Relaxed structures: I4/mmm Ca4P2O(110) on Pm-3m BaSnO3(110)

2 cells of Ca4P2O(110) on 4 of BaSnO3(110), with [1-11] along [001]; the film is strained by +4.4% and −3.2% in the plane and +0.2% along its normal. The learned potential PET-MAD placed the film on the substrate, for up to three pairs of terminations. DFT then relaxed up to 6 Å on each side of the interface, with the rest of the substrate held and the rest of the film rigid, and the same atoms of each slab alone.

The interface (28 Ba, 48 Ca, 96 O, 24 P and 28 Sn atoms), relaxed in r2SCAN+rVV10:
224
Lattice="-8.2465 0 0 -4.1233 -11.6624 0 0 0 53.76" pbc="T T F"
O -10.307 -7.192 7.075
O -6.184 -7.192 7.075
O -6.184 -1.361 7.075
O -2.061 -1.361 7.075
Ba -8.245 -5.979 8.083
Ba -4.122 -5.979 8.083
Ba -8.245 -0.147 8.083
Ba -4.122 -0.147 8.083
O -8.245 -9.041 8.227
O -4.122 -9.041 8.227
O -8.245 -3.21 8.227
O -4.122 -3.21 8.227
Sn -10.307 -8.688 8.324
Sn -6.183 -8.688 8.324
Sn -6.183 -2.857 8.324
Sn -2.06 -2.857 8.324
O -10.308 -10.358 9.522
O -6.185 -10.358 9.522
O -6.185 -4.527 9.522
O -2.061 -4.527 9.522
O -10.312 -7.433 9.895
O -6.188 -7.433 9.895
O -6.188 -1.601 9.895
O -2.065 -1.601 9.895
O -8.247 -11.645 11.154
O -4.124 -11.645 11.154
Ba -8.249 -8.774 11.204
Ba -4.126 -8.774 11.204
Sn -10.309 -5.837 11.158
O -8.247 -5.814 11.154
Sn -6.185 -5.837 11.158
O -4.124 -5.814 11.154
Ba -8.249 -2.942 11.204
Ba -4.126 -2.942 11.204
Sn -6.185 -0.006 11.158
Sn -2.062 -0.006 11.158
O -10.308 -10.205 12.627
O -6.185 -10.205 12.627
O -10.308 -7.289 12.627
O -6.185 -7.289 12.627
O -6.185 -4.373 12.627
O -2.062 -4.373 12.627
O -6.185 -1.458 12.627
O -2.062 -1.458 12.627
Sn -10.308 -8.747 14.085
O -8.246 -8.747 14.085
Sn -6.185 -8.747 14.085
O -4.123 -8.747 14.085
Ba -8.247 -5.831 14.085
Ba -4.123 -5.831 14.085
O -8.247 -2.916 14.085
Sn -6.185 -2.916 14.085
O -4.123 -2.916 14.085
Sn -2.062 -2.916 14.085
Ba -4.123 0 14.085
Ba 0 0 14.085
O -10.308 -10.205 15.542
O -6.185 -10.205 15.542
O -10.308 -7.289 15.542
O -6.185 -7.289 15.542
O -6.185 -4.373 15.542
O -2.062 -4.373 15.542
O -6.185 -1.458 15.542
O -2.062 -1.458 15.542
Ba -8.246 -8.747 17
Ba -4.123 -8.747 17
O -8.247 -5.831 17
Sn -6.185 -5.831 17
O -4.123 -5.831 17
Sn -2.062 -5.831 17
Ba -8.247 -2.916 17
Ba -4.123 -2.916 17
Sn -6.185 0 17
O -4.123 0 17
Sn -2.062 0 17
O 0 0 17
O -10.308 -10.205 18.458
O -6.185 -10.205 18.458
O -10.308 -7.289 18.458
O -6.185 -7.289 18.458
O -6.185 -4.373 18.458
O -2.062 -4.373 18.458
O -6.185 -1.458 18.458
O -2.062 -1.458 18.458
Sn -10.308 -8.747 19.916
O -8.246 -8.747 19.916
Sn -6.185 -8.747 19.916
O -4.123 -8.747 19.916
Ba -8.247 -5.831 19.916
Ba -4.123 -5.831 19.916
O -8.247 -2.916 19.916
Sn -6.185 -2.916 19.916
O -4.123 -2.916 19.916
Sn -2.062 -2.916 19.916
Ba -4.123 0 19.916
Ba 0 0 19.916
O -10.308 -10.205 21.374
O -6.185 -10.205 21.374
O -10.308 -7.289 21.374
O -6.185 -7.289 21.374
O -6.185 -4.373 21.374
O -2.062 -4.373 21.374
O -6.185 -1.458 21.374
O -2.062 -1.458 21.374
Ba -8.278 -2.889 22.739
O -8.245 -11.598 22.763
Ba -8.215 -8.796 22.828
Ba -4.117 -8.782 22.802
Sn -6.172 -5.851 22.831
O -4.118 -5.854 22.828
Sn -2.072 -5.843 22.827
Ba -4.133 -2.894 22.762
O -0.007 -0.007 22.838
Sn -6.202 -11.658 22.871
Sn -10.298 -11.634 22.855
O -8.251 -5.796 22.902
O -6.187 -1.583 24.045
O -10.268 -7.36 24.219
O -6.165 -7.401 24.207
O -2.127 -1.533 24.22
O -6.049 -10.272 24.423
O -6.115 -4.499 24.415
O -2.202 -4.488 24.443
O -10.376 -10.293 24.458
O -8.306 -3.14 25.56
Sn -6.291 -2.795 25.553
Sn -10.238 -8.7 25.732
Ba -8.216 -5.837 25.702
Sn -2.134 -2.88 25.697
Sn -6.089 -8.751 25.774
Ba -4.118 -5.867 25.836
O -8.191 -8.987 25.891
O -4.26 -3.091 26.044
Ba -0.103 -0.057 25.962
O -4.014 -8.827 26.056
Ba -4.094 -0.046 26.84
O -6.15 -7.201 27.013
O -6.335 -1.402 26.991
O -10.132 -7.242 27.11
O -2.02 -1.615 27.178
Ca -7.978 -8.205 28.149
Ca -5.287 -2.973 28.298
Ca -3.877 -8.037 28.512
P -5.813 -10.334 28.855
Ca -2.151 -2.255 29.35
O -4.315 -1.401 29.427
P -3.647 -4.948 29.451
P -9.946 -9.517 29.659
O -7.431 -6.833 29.708
Ca -7.35 -0.211 29.801
P -7.694 -3.176 29.884
Ca -9.277 -5.773 30.058
Ca -8.077 -11.326 30.752
Ca -6.102 -5.488 30.799
Ca -7.022 -8.436 31.117
Ca -5.049 -2.547 31.244
O -7.52 -10.069 32.592
Ca -10.391 -8.948 32.561
O -5.514 -4.22 32.648
Ca -8.297 -3.102 32.734
P -6.684 -0.443 32.725
P -4.779 -7.818 32.827
Ca -3.308 -5.165 32.815
P -2.677 -1.919 32.764
P -8.799 -6.301 32.86
Ca -5.319 -10.93 32.968
Ca -8.329 -11.427 34.241
Ca -7.299 -8.511 34.241
Ca -6.268 -5.596 34.241
Ca -5.237 -2.68 34.241
P -5.827 -10.752 35.827
P -9.801 -9.187 35.827
Ca -4.279 -8.045 35.828
O -6.783 -7.053 35.828
Ca -9.288 -6.063 35.828
P -3.765 -4.92 35.827
P -7.74 -3.356 35.827
Ca -2.218 -2.213 35.828
O -4.722 -1.222 35.828
Ca -7.226 -0.232 35.828
Ca -8.329 -11.427 37.416
Ca -7.298 -8.511 37.416
Ca -6.268 -5.596 37.416
Ca -5.237 -2.68 37.416
Ca -5.31 -10.96 39.003
O -7.814 -9.969 39.003
Ca -10.319 -8.979 39.004
P -4.796 -7.836 39.002
P -8.771 -6.271 39.002
Ca -3.249 -5.129 39.003
O -5.753 -4.138 39.003
Ca -8.257 -3.148 39.004
P -2.735 -2.005 39.002
P -6.709 -0.44 39.002
Ca -8.329 -11.427 40.591
Ca -7.299 -8.511 40.591
Ca -6.268 -5.596 40.591
Ca -5.237 -2.68 40.591
P -5.805 -10.71 42.084
P -9.787 -9.163 42.134
Ca -4.333 -8.026 42.103
Ca -9.281 -6.066 42.114
P -3.743 -4.879 42.084
P -7.725 -3.332 42.134
Ca -2.272 -2.195 42.103
Ca -7.219 -0.235 42.114
O -6.745 -7.08 42.181
O -4.684 -1.249 42.181
Ca -8.292 -11.286 43.591
Ca -6.23 -5.455 43.591
Ca -7.24 -8.378 44.02
Ca -5.178 -2.547 44.02
Ca -10.35 -8.849 45.037
Ca -8.289 -3.018 45.037
Ca -5.333 -10.873 45.063
P -4.676 -7.741 45.148
P -8.777 -6.123 45.148
Ca -3.271 -5.042 45.063
P -2.614 -1.91 45.148
P -6.715 -0.292 45.148
O -7.642 -10.163 45.409
O -5.581 -4.332 45.409
Ca -6.352 -5.967 46.606
Ca -4.291 -0.136 46.606

The strained slab of I4/mmm Ca4P2O(110) alone (48 Ca, 12 O and 24 P atoms), relaxed in r2SCAN+rVV10:
84
Lattice="-8.2465 0 0 -4.1233 -11.6624 0 0 0 32" pbc="T T F"
Ca -7.512 -8.773 6.814
Ca -5.296 -3.042 6.824
O -7.086 -7.016 8.002
O -4.437 -1.454 8.005
P -5.749 -10.467 8.243
P -3.659 -4.878 8.24
P -9.863 -9.102 8.289
P -7.728 -3.103 8.268
Ca -4.188 -7.936 8.423
Ca -9.216 -5.96 8.351
Ca -2.251 -2.188 8.381
Ca -7.355 -0.033 8.424
Ca -8.254 -11.283 9.369
Ca -6.244 -5.408 9.397
Ca -7.289 -8.324 9.815
Ca -5.227 -2.48 9.824
O -7.791 -9.96 11.226
O -5.731 -4.118 11.226
Ca -5.389 -10.875 11.325
Ca -10.312 -8.966 11.32
P -4.803 -7.743 11.316
P -8.768 -6.216 11.307
Ca -3.307 -5.081 11.294
Ca -8.267 -3.103 11.314
P -2.733 -1.913 11.323
P -6.71 -0.377 11.296
Ca -8.343 -11.386 12.829
Ca -7.312 -8.47 12.829
Ca -6.281 -5.555 12.829
Ca -5.251 -2.639 12.829
P -5.841 -10.71 14.415
P -9.815 -9.146 14.415
Ca -4.293 -8.004 14.416
O -6.797 -7.012 14.416
Ca -9.302 -6.022 14.416
P -3.779 -4.879 14.415
P -7.753 -3.314 14.415
Ca -2.232 -2.172 14.416
O -4.736 -1.181 14.416
Ca -7.24 -0.191 14.416
Ca -8.343 -11.386 16.003
Ca -7.312 -8.47 16.004
Ca -6.282 -5.554 16.003
Ca -5.251 -2.639 16.004
Ca -5.324 -10.919 17.591
O -7.828 -9.928 17.591
Ca -10.333 -8.938 17.591
P -4.81 -7.795 17.59
P -8.784 -6.23 17.59
Ca -3.262 -5.088 17.591
O -5.766 -4.097 17.591
Ca -8.271 -3.107 17.591
P -2.748 -1.964 17.59
P -6.723 -0.399 17.59
Ca -8.343 -11.386 19.179
Ca -7.312 -8.47 19.178
Ca -6.281 -5.555 19.179
Ca -5.251 -2.639 19.178
P -5.818 -10.669 20.672
P -9.8 -9.122 20.722
Ca -4.347 -7.985 20.691
Ca -9.295 -6.025 20.701
P -3.757 -4.838 20.672
P -7.739 -3.291 20.722
Ca -2.286 -2.154 20.691
Ca -7.233 -0.194 20.701
O -6.759 -7.039 20.769
O -4.697 -1.208 20.769
Ca -8.306 -11.245 22.179
Ca -6.244 -5.414 22.179
Ca -7.254 -8.337 22.608
Ca -5.192 -2.506 22.608
Ca -10.364 -8.808 23.625
Ca -8.302 -2.977 23.625
Ca -5.346 -10.832 23.651
P -4.689 -7.7 23.736
P -8.791 -6.082 23.736
Ca -3.285 -5.001 23.651
P -2.628 -1.869 23.736
P -6.729 -0.251 23.736
O -7.656 -10.122 23.997
O -5.595 -4.29 23.997
Ca -6.366 -5.926 25.194
Ca -4.305 -0.094 25.194
